Relaxed structures: Im-3m Cs(110) on Immm Nb3B4(011)

6 cells of Cs(110) on 7 of Nb3B4(011), with [1-1-1] along [5-11]; the film is strained by +0.2% and −1.6% in the plane and +0.1% along its normal. The learned potential PET-MAD placed the film on the substrate, for up to three pairs of terminations. DFT then relaxed up to 6 Å on each side of the interface, with the rest of the substrate held and the rest of the film rigid, and the same atoms of each slab alone.

The interface (B112Cs18Nb84), relaxed in r2SCAN+rVV10:
214
Lattice="-7.8527 7.2254 0 -6.2822 -14.4508 0 0 0 38.4" pbc="T T F"
Nb -12.564 -6.786 7.379
Nb -9.423 -6.786 7.379
Nb -6.282 -6.786 7.379
Nb -3.141 -6.786 7.379
Nb -7.852 0.439 7.379
Nb -4.711 0.439 7.379
Nb -1.57 0.439 7.379
Nb -9.423 -11.436 8.024
Nb -6.282 -11.436 8.024
Nb -10.994 -4.21 8.024
Nb -7.853 -4.21 8.024
Nb -4.712 -4.21 8.024
Nb -9.423 3.015 8.024
Nb -6.282 3.015 8.024
Nb -10.994 -8.823 8.545
Nb -7.853 -8.823 8.545
Nb -4.712 -8.823 8.545
Nb -9.424 -1.598 8.545
Nb -6.283 -1.598 8.545
Nb -3.142 -1.598 8.545
Nb -7.853 5.628 8.545
B -6.283 -13.583 9.034
B -10.995 -6.358 9.034
B -7.853 -6.358 9.034
B -4.712 -6.358 9.034
B -9.424 0.867 9.034
B -6.283 0.867 9.034
B -3.142 0.867 9.034
B -7.854 -12.665 9.258
B -12.565 -5.439 9.258
B -9.424 -5.439 9.258
B -6.283 -5.439 9.258
B -3.142 -5.439 9.258
B -7.854 1.786 9.258
B -4.713 1.786 9.258
B -7.854 -10.909 9.668
B -12.566 -3.684 9.668
B -9.425 -3.684 9.668
B -6.284 -3.684 9.668
B -3.143 -3.684 9.668
B -7.854 3.541 9.668
B -4.713 3.541 9.668
B -9.425 -9.98 9.887
B -6.284 -9.98 9.887
B -10.996 -2.754 9.887
B -7.855 -2.754 9.887
B -4.714 -2.754 9.887
B -1.572 -2.754 9.887
B -6.284 4.471 9.887
Nb -12.564 -7.483 10.485
Nb -9.423 -7.483 10.485
Nb -6.282 -7.483 10.485
Nb -10.994 -0.257 10.485
Nb -7.853 -0.257 10.485
Nb -4.711 -0.257 10.485
Nb -1.57 -0.257 10.485
Nb -6.282 -12.184 11.117
Nb -10.994 -4.959 11.117
Nb -7.853 -4.959 11.117
Nb -4.712 -4.959 11.117
Nb -9.423 2.267 11.117
Nb -6.282 2.267 11.117
Nb -3.141 2.267 11.117
Nb -10.995 -9.662 11.707
Nb -7.854 -9.662 11.707
Nb -4.713 -9.662 11.707
Nb -9.424 -2.436 11.707
Nb -6.283 -2.436 11.707
Nb -3.142 -2.436 11.707
Nb -7.854 4.789 11.707
B -6.282 -14.372 12.284
B -10.994 -7.146 12.284
B -7.853 -7.146 12.284
B -4.711 -7.146 12.284
B -9.423 0.079 12.284
B -6.282 0.079 12.284
B -3.141 0.079 12.284
B -12.565 -6.218 12.503
B -9.424 -6.218 12.503
B -6.283 -6.218 12.503
B -3.142 -6.218 12.503
B -7.854 1.008 12.503
B -4.712 1.008 12.503
B -1.571 1.008 12.503
B -7.853 -11.69 12.921
B -12.564 -4.465 12.921
B -9.423 -4.465 12.921
B -6.282 -4.465 12.921
B -3.141 -4.465 12.921
B -7.853 2.761 12.921
B -4.712 2.761 12.921
B -9.423 -10.754 13.14
B -6.282 -10.754 13.14
B -10.994 -3.529 13.14
B -7.853 -3.529 13.14
B -4.712 -3.529 13.14
B -1.57 -3.529 13.14
B -6.282 3.697 13.14
Nb -12.564 -8.254 13.726
Nb -9.423 -8.254 13.726
Nb -6.282 -8.254 13.726
Nb -10.994 -1.029 13.726
Nb -7.853 -1.029 13.726
Nb -4.712 -1.029 13.726
Nb -1.57 -1.029 13.726
Nb -6.282 -12.945 14.321
Nb -10.994 -5.72 14.321
Nb -7.853 -5.72 14.321
Nb -4.712 -5.72 14.321
Nb -9.423 1.506 14.321
Nb -6.282 1.506 14.321
Nb -3.141 1.506 14.321
Nb -7.855 -10.415 14.921
Nb -4.714 -10.415 14.923
Nb -9.426 -3.191 14.922
Nb -6.285 -3.19 14.921
Nb -3.143 -3.191 14.92
Nb -7.854 4.036 14.923
Nb -4.715 4.035 14.923
B -10.993 -7.912 15.487
B -7.851 -7.912 15.487
B -4.71 -7.913 15.487
B -9.421 -0.689 15.485
B -6.28 -0.687 15.487
B -3.138 -0.688 15.486
B -7.851 6.536 15.49
B -12.564 -6.977 15.71
B -9.424 -6.976 15.713
B -6.284 -6.976 15.71
B -3.142 -6.98 15.707
B -7.851 0.248 15.71
B -4.713 0.248 15.712
B -1.572 0.248 15.713
B -7.852 -12.427 16.163
B -12.565 -5.205 16.166
B -9.423 -5.205 16.165
B -6.285 -5.203 16.166
B -3.142 -5.208 16.156
B -7.85 2.021 16.165
B -4.714 2.021 16.165
B -9.422 -11.5 16.372
B -6.283 -11.5 16.374
B -10.995 -4.276 16.376
B -7.851 -4.277 16.377
B -4.718 -4.276 16.37
B -9.42 2.949 16.369
B -6.283 2.949 16.377
Nb -9.42 -9.015 16.916
Nb -6.279 -9.015 16.919
Nb -10.991 -1.792 16.925
Nb -7.85 -1.792 16.92
Nb -4.708 -1.791 16.92
Nb -1.572 -1.792 16.93
Nb -6.28 5.435 16.932
Nb -9.424 0.729 17.447
Nb -6.284 -13.726 17.456
Nb -10.996 -6.492 17.456
Nb -7.852 -6.502 17.466
Nb -4.714 -6.497 17.453
Nb -6.284 0.725 17.468
Nb -3.144 0.734 17.452
Nb -7.854 -11.162 18.191
Nb -3.144 -3.962 18.157
Nb -12.567 -3.94 18.193
Nb -9.416 -3.946 18.185
Nb -6.278 -3.937 18.202
Nb -7.853 3.288 18.196
Nb -4.704 3.28 18.182
B -10.988 -8.59 18.623
B -7.848 -8.598 18.635
B -4.704 -8.601 18.645
B -9.421 -1.368 18.634
B -6.278 -1.374 18.635
B -3.141 -1.357 18.621
B -7.853 5.843 18.675
B -9.429 -7.762 18.948
B -6.271 -7.756 18.935
B -12.57 -7.731 18.927
B -10.992 -0.512 18.919
B -7.863 -0.529 18.928
B -4.705 -0.534 18.953
B -1.575 -0.531 18.962
B -6.284 -12.397 19.326
B -12.567 -6.029 19.329
B -9.427 -6.033 19.318
B -6.275 -6.029 19.301
B -3.139 -6.034 19.317
B -7.853 -5.173 19.35
B -7.858 1.196 19.305
B -4.71 1.193 19.335
B -1.575 1.19 19.274
B -9.427 2.04 19.343
B -10.995 -5.178 19.358
B -4.71 -5.176 19.353
B -3.141 2.049 19.354
B -6.281 2.052 19.358
Cs -2.73 -2.746 21.445
Cs -10.83 -2.373 21.483
Cs -5.749 4.945 21.481
Cs -7.763 -7.419 21.792
Cs -6.455 -0.317 21.781
Cs -7.499 -12.652 22.27
Cs -6.632 -9.534 26.384
Cs -10.558 -5.922 26.384
Cs -5.847 -3.513 26.384
Cs -1.135 -1.105 26.384
Cs -9.773 0.1 26.384
Cs -5.061 2.508 26.384
Cs -7.023 -12.546 30.737
Cs -10.95 -8.933 30.737
Cs -6.238 -6.525 30.737
Cs -10.164 -2.912 30.737
Cs -5.453 -0.504 30.737
Cs -9.379 3.109 30.737

The strained slab of Im-3m Cs(110) alone (Cs18), relaxed in r2SCAN+rVV10:
18
Lattice="-7.8527 7.2254 0 -6.2822 -14.4508 0 0 0 22.4" pbc="T T F"
Cs -6.99 -12.416 6.826
Cs -10.891 -8.796 6.842
Cs -6.173 -6.417 6.83
Cs -10.111 -2.79 6.838
Cs -5.379 -0.406 6.872
Cs -9.288 3.212 6.874
Cs -6.505 -9.453 11.221
Cs -10.432 -5.84 11.221
Cs -5.72 -3.432 11.221
Cs -1.009 -1.023 11.221
Cs -9.647 0.181 11.221
Cs -4.935 2.59 11.221
Cs -6.897 -12.465 15.574
Cs -10.823 -8.852 15.574
Cs -6.112 -6.443 15.574
Cs -10.038 -2.831 15.574
Cs -5.326 -0.422 15.574
Cs -9.253 3.19 15.574

The interface (B112Cs18Nb84), relaxed in r2SCAN+rVV10:
214
Lattice="-7.8527 7.2254 0 -6.2822 -14.4508 0 0 0 38.4" pbc="T T F"
B -7.851 -10.947 7.403
B -12.563 -3.722 7.403
B -9.422 -3.722 7.403
B -6.281 -3.722 7.403
B -3.139 -3.722 7.403
B -7.851 3.503 7.403
B -4.71 3.503 7.403
B -9.422 -10.211 7.562
B -6.28 -10.211 7.562
B -10.992 -2.986 7.562
B -7.851 -2.986 7.562
B -4.71 -2.986 7.562
B -1.569 -2.986 7.562
B -6.28 4.24 7.562
Nb -12.565 -7.463 8.122
Nb -9.424 -7.463 8.122
Nb -6.283 -7.463 8.122
Nb -10.994 -0.238 8.122
Nb -7.853 -0.238 8.122
Nb -4.712 -0.238 8.122
Nb -1.571 -0.238 8.122
Nb -6.282 -12.206 8.706
Nb -10.994 -4.981 8.706
Nb -7.853 -4.981 8.706
Nb -4.712 -4.981 8.706
Nb -9.423 2.245 8.706
Nb -6.282 2.245 8.706
Nb -3.141 2.245 8.706
Nb -10.994 -9.608 9.233
Nb -7.853 -9.608 9.233
Nb -4.712 -9.608 9.233
Nb -9.423 -2.382 9.233
Nb -6.282 -2.382 9.233
Nb -3.141 -2.382 9.233
Nb -7.853 4.843 9.233
B -6.282 -14.377 9.808
B -10.994 -7.152 9.808
B -7.853 -7.152 9.808
B -4.712 -7.152 9.808
B -9.424 0.073 9.808
B -6.282 0.073 9.808
B -3.142 0.073 9.808
B -12.565 -6.225 10.044
B -9.424 -6.224 10.044
B -6.283 -6.225 10.044
B -3.142 -6.224 10.044
B -7.854 1.001 10.044
B -4.713 1.001 10.044
B -1.571 1.001 10.044
B -7.854 -11.677 10.473
B -12.565 -4.452 10.473
B -9.424 -4.452 10.473
B -6.283 -4.452 10.473
B -3.142 -4.452 10.473
B -7.854 2.774 10.473
B -4.713 2.774 10.473
B -9.425 -10.751 10.681
B -6.283 -10.751 10.681
B -10.995 -3.526 10.681
B -7.854 -3.526 10.681
B -4.713 -3.526 10.681
B -1.572 -3.526 10.681
B -6.283 3.7 10.681
Nb -12.565 -8.239 11.286
Nb -9.423 -8.239 11.286
Nb -6.282 -8.239 11.286
Nb -10.994 -1.013 11.286
Nb -7.853 -1.013 11.286
Nb -4.712 -1.013 11.286
Nb -1.571 -1.013 11.286
Nb -6.282 -12.944 11.864
Nb -10.993 -5.719 11.864
Nb -7.852 -5.719 11.864
Nb -4.711 -5.719 11.864
Nb -9.423 1.507 11.864
Nb -6.282 1.507 11.864
Nb -3.141 1.507 11.864
Nb -7.853 -10.412 12.464
Nb -4.712 -10.412 12.464
Nb -9.424 -3.186 12.464
Nb -6.283 -3.186 12.464
Nb -3.142 -3.186 12.464
Nb -7.853 4.039 12.464
Nb -4.712 4.039 12.464
B -10.994 -7.911 13.056
B -7.853 -7.911 13.056
B -4.712 -7.911 13.056
B -9.423 -0.686 13.056
B -6.282 -0.686 13.056
B -3.141 -0.686 13.056
B -7.853 6.54 13.056
B -12.564 -6.975 13.275
B -9.423 -6.975 13.275
B -6.282 -6.975 13.275
B -3.141 -6.975 13.275
B -7.853 0.25 13.275
B -4.712 0.25 13.275
B -1.57 0.25 13.275
B -7.853 -12.443 13.687
B -12.564 -5.217 13.687
B -9.423 -5.217 13.687
B -6.282 -5.217 13.687
B -3.141 -5.217 13.687
B -7.853 2.008 13.687
B -4.712 2.008 13.687
B -9.423 -11.507 13.907
B -6.282 -11.507 13.907
B -10.994 -4.281 13.907
B -7.853 -4.281 13.907
B -4.712 -4.281 13.907
B -9.423 2.944 13.907
B -6.282 2.944 13.907
Nb -9.421 -9.001 14.498
Nb -6.282 -9.002 14.498
Nb -10.992 -1.776 14.496
Nb -7.849 -1.777 14.496
Nb -4.708 -1.777 14.5
Nb -1.567 -1.776 14.499
Nb -6.281 5.449 14.501
Nb -6.284 -13.698 15.108
Nb -10.995 -6.473 15.106
Nb -7.853 -6.472 15.105
Nb -4.712 -6.473 15.105
Nb -9.423 0.753 15.105
Nb -6.282 0.753 15.105
Nb -3.141 0.752 15.108
Nb -7.854 -11.177 15.672
Nb -12.569 -3.952 15.672
Nb -9.427 -3.952 15.667
Nb -6.282 -3.953 15.67
Nb -3.145 -3.951 15.671
Nb -7.853 3.274 15.672
Nb -4.716 3.274 15.672
B -10.996 -8.648 16.282
B -7.852 -8.647 16.282
B -4.714 -8.645 16.281
B -9.422 -1.421 16.272
B -6.278 -1.419 16.284
B -3.142 -1.424 16.282
B -7.852 5.803 16.287
B -12.566 -7.722 16.505
B -9.422 -7.72 16.501
B -6.282 -7.722 16.5
B -10.995 -0.496 16.499
B -7.848 -0.496 16.501
B -4.713 -0.498 16.505
B -1.568 -0.496 16.503
B -9.424 -5.958 16.948
B -6.281 -5.965 16.947
B -3.142 -5.962 16.947
B -7.85 1.263 16.949
B -4.714 1.262 16.95
B -12.567 -5.961 16.953
B -1.569 1.265 16.952
B -10.996 -5.038 17.145
B -7.855 -5.041 17.142
B -4.71 -5.041 17.149
B -9.424 2.181 17.143
B -3.141 2.184 17.145
B -6.283 -12.267 17.153
B -6.282 2.185 17.152
Nb -9.428 -9.792 17.667
Nb -6.284 -9.796 17.683
Nb -10.995 -2.567 17.66
Nb -7.853 -2.566 17.661
Nb -4.714 -2.571 17.693
Nb -1.574 -2.571 17.671
Nb -6.284 4.656 17.697
Nb -6.284 -14.441 18.291
Nb -10.99 -7.22 18.266
Nb -7.856 -7.219 18.282
Nb -4.707 -7.218 18.286
Nb -9.423 -0.004 18.266
Nb -6.282 0.01 18.291
Nb -3.14 0 18.269
Nb -7.859 -11.828 18.83
Nb -12.558 -4.611 18.836
Nb -9.422 -4.59 18.82
Nb -6.291 -4.614 18.814
Nb -3.128 -4.616 18.831
Nb -7.865 2.611 18.824
Nb -4.698 2.61 18.829
B -7.846 -9.272 19.437
B -4.721 -9.278 19.432
B -9.429 -2.059 19.425
B -6.281 -2.049 19.427
B -7.845 5.179 19.442
B -10.998 -9.263 19.465
B -12.56 -8.502 19.536
B -6.284 -8.493 19.494
B -3.149 -2.046 19.474
B -11.003 -1.352 19.544
B -1.568 -1.361 19.548
B -4.71 -1.294 19.547
B -9.419 -8.588 19.558
B -7.858 -1.361 19.553
Cs -10.244 -6.639 22.09
Cs -5.217 -3.43 22.149
Cs -2.569 0.259 22.146
Cs -6.418 3.918 22.146
Cs -9.521 0.027 22.197
Cs -6.233 -9.965 22.287
Cs -7.161 -12.441 26.786
Cs -11.088 -8.828 26.786
Cs -6.376 -6.419 26.786
Cs -10.302 -2.807 26.786
Cs -5.591 -0.398 26.786
Cs -9.517 3.214 26.786
Cs -6.767 -9.431 31.139
Cs -10.694 -5.819 31.139
Cs -5.982 -3.41 31.139
Cs -1.27 -1.002 31.139
Cs -9.908 0.203 31.139
Cs -5.197 2.611 31.139

The interface (B112Cs18Nb84), relaxed in r2SCAN+rVV10:
214
Lattice="-7.8527 7.2254 0 -6.2822 -14.4508 0 0 0 38.4" pbc="T T F"
B -6.281 -13.467 7.353
B -7.852 -12.615 7.382
B -10.993 -6.242 7.353
B -7.852 -6.242 7.353
B -4.711 -6.242 7.353
B -12.563 -5.39 7.382
B -9.422 -5.39 7.382
B -6.281 -5.39 7.382
B -3.14 -5.39 7.382
B -9.422 0.983 7.353
B -6.281 0.983 7.353
B -3.14 0.983 7.353
B -7.852 1.836 7.382
B -4.711 1.836 7.382
B -7.853 -10.925 7.776
B -12.565 -3.7 7.776
B -9.424 -3.7 7.776
B -6.283 -3.7 7.776
B -3.142 -3.7 7.776
B -7.853 3.525 7.776
B -4.712 3.525 7.776
B -9.423 -10.097 8.099
B -6.282 -10.097 8.099
B -10.994 -2.872 8.099
B -7.853 -2.872 8.099
B -4.712 -2.872 8.099
B -1.571 -2.872 8.099
B -6.282 4.354 8.099
Nb -12.565 -7.444 8.474
Nb -9.424 -7.444 8.474
Nb -6.283 -7.444 8.474
Nb -10.994 -0.218 8.474
Nb -7.853 -0.218 8.474
Nb -4.712 -0.218 8.474
Nb -1.571 -0.218 8.474
Nb -6.283 -12.169 9.242
Nb -10.995 -4.944 9.242
Nb -7.853 -4.944 9.242
Nb -4.712 -4.944 9.242
Nb -9.424 2.282 9.242
Nb -6.283 2.282 9.242
Nb -3.142 2.282 9.242
Nb -10.995 -9.643 9.723
Nb -7.853 -9.643 9.723
Nb -4.712 -9.643 9.723
Nb -9.424 -2.418 9.723
Nb -6.283 -2.418 9.723
Nb -3.142 -2.418 9.723
Nb -7.853 4.807 9.723
B -6.282 -14.394 10.312
B -10.994 -7.169 10.312
B -7.853 -7.169 10.312
B -4.712 -7.169 10.312
B -9.423 0.056 10.312
B -6.282 0.056 10.312
B -3.141 0.056 10.312
B -12.566 -6.235 10.532
B -9.425 -6.235 10.532
B -6.283 -6.235 10.532
B -3.142 -6.235 10.532
B -7.854 0.991 10.532
B -4.713 0.991 10.532
B -1.572 0.991 10.532
B -7.854 -11.674 10.982
B -12.565 -4.449 10.982
B -9.424 -4.449 10.982
B -6.283 -4.449 10.982
B -3.142 -4.449 10.982
B -7.854 2.776 10.982
B -4.713 2.776 10.982
B -9.425 -10.739 11.205
B -6.283 -10.739 11.205
B -10.995 -3.514 11.205
B -7.854 -3.514 11.205
B -4.713 -3.514 11.205
B -1.572 -3.514 11.205
B -6.283 3.712 11.205
Nb -12.564 -8.243 11.767
Nb -9.423 -8.243 11.767
Nb -6.282 -8.243 11.767
Nb -10.994 -1.018 11.767
Nb -7.853 -1.018 11.767
Nb -4.712 -1.018 11.767
Nb -1.57 -1.018 11.767
Nb -6.282 -12.945 12.364
Nb -10.994 -5.72 12.364
Nb -7.853 -5.72 12.364
Nb -4.712 -5.72 12.364
Nb -9.423 1.506 12.364
Nb -6.282 1.506 12.364
Nb -3.141 1.506 12.364
Nb -7.853 -10.411 12.958
Nb -4.712 -10.411 12.958
Nb -9.423 -3.185 12.958
Nb -6.282 -3.185 12.958
Nb -3.141 -3.185 12.958
Nb -7.853 4.04 12.958
Nb -4.712 4.04 12.958
B -10.994 -7.911 13.544
B -7.853 -7.911 13.544
B -4.712 -7.911 13.544
B -9.423 -0.686 13.544
B -6.282 -0.686 13.544
B -3.141 -0.686 13.544
B -7.853 6.54 13.544
B -12.564 -6.975 13.764
B -9.423 -6.975 13.764
B -6.282 -6.975 13.764
B -3.141 -6.975 13.764
B -7.853 0.25 13.764
B -4.712 0.25 13.764
B -1.57 0.25 13.764
B -7.852 -12.448 14.183
B -12.564 -5.223 14.183
B -9.423 -5.223 14.183
B -6.283 -5.223 14.182
B -3.141 -5.222 14.181
B -7.853 2.003 14.182
B -4.711 2.003 14.181
B -9.424 -11.516 14.396
B -6.283 -11.516 14.396
B -10.995 -4.29 14.396
B -7.854 -4.29 14.396
B -4.713 -4.291 14.395
B -9.424 2.935 14.395
B -6.283 2.936 14.395
Nb -9.42 -9.008 14.997
Nb -6.28 -9.007 14.995
Nb -10.991 -1.783 14.992
Nb -7.85 -1.784 14.992
Nb -4.708 -1.784 14.991
Nb -1.566 -1.784 14.991
Nb -6.276 5.443 14.994
Nb -6.282 -13.704 15.59
Nb -10.993 -6.479 15.594
Nb -7.854 -6.478 15.593
Nb -4.713 -6.478 15.59
Nb -9.424 0.749 15.589
Nb -6.283 0.748 15.585
Nb -3.14 0.746 15.586
Nb -7.855 -11.162 16.191
Nb -12.568 -3.938 16.19
Nb -9.426 -3.938 16.188
Nb -6.284 -3.938 16.189
Nb -3.145 -3.937 16.188
Nb -7.855 3.289 16.189
Nb -4.713 3.287 16.189
B -10.99 -8.691 16.8
B -7.851 -8.686 16.795
B -4.71 -8.689 16.789
B -9.421 -1.468 16.789
B -6.281 -1.465 16.786
B -3.137 -1.466 16.785
B -7.848 5.757 16.789
B -12.56 -7.746 16.997
B -9.426 -7.744 17.002
B -6.285 -7.742 16.997
B -10.997 -0.518 16.989
B -7.853 -0.518 16.988
B -4.713 -0.521 16.991
B -1.571 -0.52 16.988
B -12.563 -5.979 17.406
B -9.423 -5.98 17.413
B -6.281 -5.979 17.409
B -3.144 -5.975 17.406
B -7.851 1.25 17.408
B -4.71 1.237 17.392
B -1.571 1.244 17.406
B -6.283 -12.273 17.632
B -10.999 -5.046 17.625
B -7.85 -5.047 17.626
B -4.714 -5.046 17.631
B -9.425 2.185 17.631
B -6.288 2.179 17.623
B -3.137 2.175 17.623
Nb -9.418 -9.801 18.189
Nb -6.279 -9.804 18.175
Nb -10.996 -2.569 18.187
Nb -7.841 -2.571 18.187
Nb -4.708 -2.578 18.17
Nb -1.568 -2.572 18.182
Nb -6.276 4.646 18.186
Nb -6.279 -14.423 18.628
Nb -4.709 -7.196 18.642
Nb -9.425 0.034 18.621
Nb -6.286 0.028 18.64
Nb -3.137 0.02 18.643
Nb -10.994 -7.19 18.658
Nb -7.854 -7.195 18.654
Nb -7.854 -11.946 19.325
Nb -12.563 -4.719 19.325
Nb -9.424 -4.66 19.292
Nb -6.289 -4.717 19.327
Nb -3.142 -4.703 19.318
Nb -7.848 2.523 19.326
Nb -4.713 2.479 19.297
Cs -9.32 -0.786 21.934
Cs -5.848 -8.926 21.967
Cs -4.917 -1.739 21.963
Cs -0.444 -0.83 21.998
Cs -10.645 -10.123 22.216
Cs -9.477 -5.774 22.577
Cs -6.114 -11.929 26.639
Cs -10.041 -8.317 26.639
Cs -5.329 -5.908 26.639
Cs -9.255 -2.296 26.639
Cs -4.544 0.113 26.639
Cs -8.47 3.726 26.639
Cs -5.721 -8.92 30.992
Cs -9.647 -5.307 30.992
Cs -4.935 -2.899 30.992
Cs -0.224 -0.491 30.992
Cs -8.862 0.714 30.992
Cs -4.15 3.122 30.992
